Relaxed surfaces of PoTi2O6 (C2/c)

Miller indices refer to the conventional cell with roughly a = 16.2 Å, b = 4.8 Å, c = 5.3 Å, beta = 91.0°. A slab's termination, or an adsorbate's site, needn't be the most stable one. Unless it was free, the lattice is the bulk crystal's, which may come from another functional.

A (20-1) slab (36 O, 6 Po and 12 Ti atoms), relaxed in r2SCAN:
54
Lattice="4.8328 0 0 2.4164 9.5365 0 0 0 27.7894" pbc="T T F"
O 4.511 3.127 7.014
O 5.337 5.966 7.644
Po 3.76 1.261 7.866
Ti 4.282 4.549 8.064
O 4.693 9.396 8.356
O 2.551 2.674 8.689
O 2.268 8.146 8.738
O 2.851 5.357 8.939
Ti 6.287 6.579 9.093
O 4.997 1.295 9.481
O 5.017 4.206 9.725
Po 3.689 8.914 10.055
Ti 1.487 2.715 10.246
O 4.841 6.943 10.263
Ti 3.722 5.232 10.923
O 2.421 1.28 10.97
O 2.445 6.632 11.13
O 2.37 3.936 11.306
O 6.792 9.129 11.775
O 5.028 2.466 11.931
Ti 3.658 1.22 12.427
O 4.696 5.163 12.399
Po 6.132 7.35 12.723
Ti 1.145 3.616 13.169
O 4.759 9.35 13.208
O 2.601 2.449 13.594
O 1.968 5.285 13.778
O 2.865 7.606 14.011
O 4.649 0.906 14.195
O 4.907 3.542 14.581
Ti 3.688 9.275 14.62
Po 3.534 5.542 15.067
Ti 3.592 2.135 15.362
O 4.97 7.729 15.391
O 2.221 0.889 15.859
O 2.873 3.762 16.015
O 2.463 8.956 16.483
O 2.388 6.26 16.659
O 4.828 2.075 16.82
Ti 5.944 7.66 16.866
Ti 0.929 0.64 17.543
O 4.824 5.948 17.526
Po 1.143 3.977 17.734
O 4.648 8.686 18.064
O 2.253 2.06 18.308
Ti 3.379 6.312 18.697
O 1.982 7.535 18.85
O 4.698 0.681 19.1
O 2.564 4.745 19.052
O 4.973 3.496 19.434
Ti 5.383 8.342 19.725
Po 3.489 2.095 19.923
O 4.329 6.925 20.145
O 2.738 0.229 20.776

A (100) slab (24 O, 4 Po and 8 Ti atoms), relaxed in r2SCAN with the first 14 atoms held:
36
Lattice="4.8328 0 0 0 5.4679 0 0 0 29.5793" pbc="T T F"
O 4.421 2.112 12.218
O 0.412 4.846 12.218
Po 1.092 1.212 13.29
Po 3.741 3.946 13.29
O 4.421 0.311 14.362
O 0.412 3.045 14.362
O 2.59 2.18 15.217
O 2.242 4.914 15.217
Ti 3.511 0.855 16.061
Ti 1.322 3.589 16.061
O 0.202 1.783 16.761
O 4.631 4.517 16.761
O 2.618 0.563 17.686
O 2.215 3.297 17.686
O 0.125 2.224 7.469
O 4.707 4.958 7.469
Ti 0.955 0.845 8.24
Ti 3.878 3.579 8.24
O 2.641 1.845 8.844
O 2.192 4.579 8.844
O 0.231 0.71 9.883
O 4.602 3.444 9.883
Ti 3.442 1.609 10.502
Ti 1.391 4.343 10.502
O 2.597 0.232 11.35
O 2.236 2.966 11.35
Ti 1.073 1.504 18.384
Ti 3.76 4.238 18.384
O 0.058 0.259 19.233
O 4.775 2.993 19.233
O 2.078 1.961 20.092
O 2.755 4.695 20.092
Po 3.383 1.023 21.277
Po 1.45 3.757 21.277
O 1.866 0.117 22.316
O 2.966 2.851 22.316

A (310) slab (36 O, 6 Po and 12 Ti atoms), relaxed in r2SCAN:
54
Lattice="5.4679 0 0 -0.0776 10.6977 0 0 0 24.508" pbc="T T F"
O 2.308 3.985 7.231
O 4.417 10.176 7.225
O 5.221 2.751 7.572
O 1.901 9.564 7.845
Po 3.845 5.418 7.892
Ti 4.475 1.108 8.041
Ti 3.596 8.777 8.118
O 4.908 7.38 8.17
O 2.393 6.965 8.337
O 2.868 1.367 8.829
Po 1.361 3.298 8.823
O 0.35 5.162 8.987
O 0.178 0.842 9.408
Ti 1.557 10.256 9.448
Ti 0.894 6.937 9.541
O 3.219 4.613 9.63
O 3.453 9.311 9.82
O 0.662 8.775 10.093
O 4.564 6.805 10.866
O 2.196 0.362 11.203
O 1.828 6.51 11.182
Po 4.038 1.661 11.521
Ti 3.568 5.277 11.512
Ti 4.39 8.581 11.479
O 4.909 4.05 11.717
O 2.25 3.844 11.923
O 4.851 10.502 11.864
O 0.384 1.941 12.644
O 2.985 8.599 12.585
O 0.326 8.394 12.791
Po 1.274 0.085 12.987
Ti 0.845 3.863 13.029
Ti 1.667 7.166 12.996
O 3.116 1.384 13.305
O 3.407 5.934 13.326
O 0.671 5.639 13.642
O 4.573 3.668 14.415
O 1.782 3.132 14.688
O 2.016 7.831 14.878
Ti 4.341 5.507 14.967
O 5.134 0.904 15.101
Ti 3.678 2.188 15.06
O 4.885 7.281 15.521
O 2.445 0.379 15.679
Po 3.874 9.146 15.685
O 2.842 5.479 16.171
O 0.327 5.064 16.338
Ti 1.639 3.666 16.39
Ti 0.838 0.638 16.467
Po 1.39 7.026 16.616
O 3.334 2.88 16.663
O 0.014 9.693 16.936
O 0.818 2.268 17.283
O 2.927 8.458 17.277
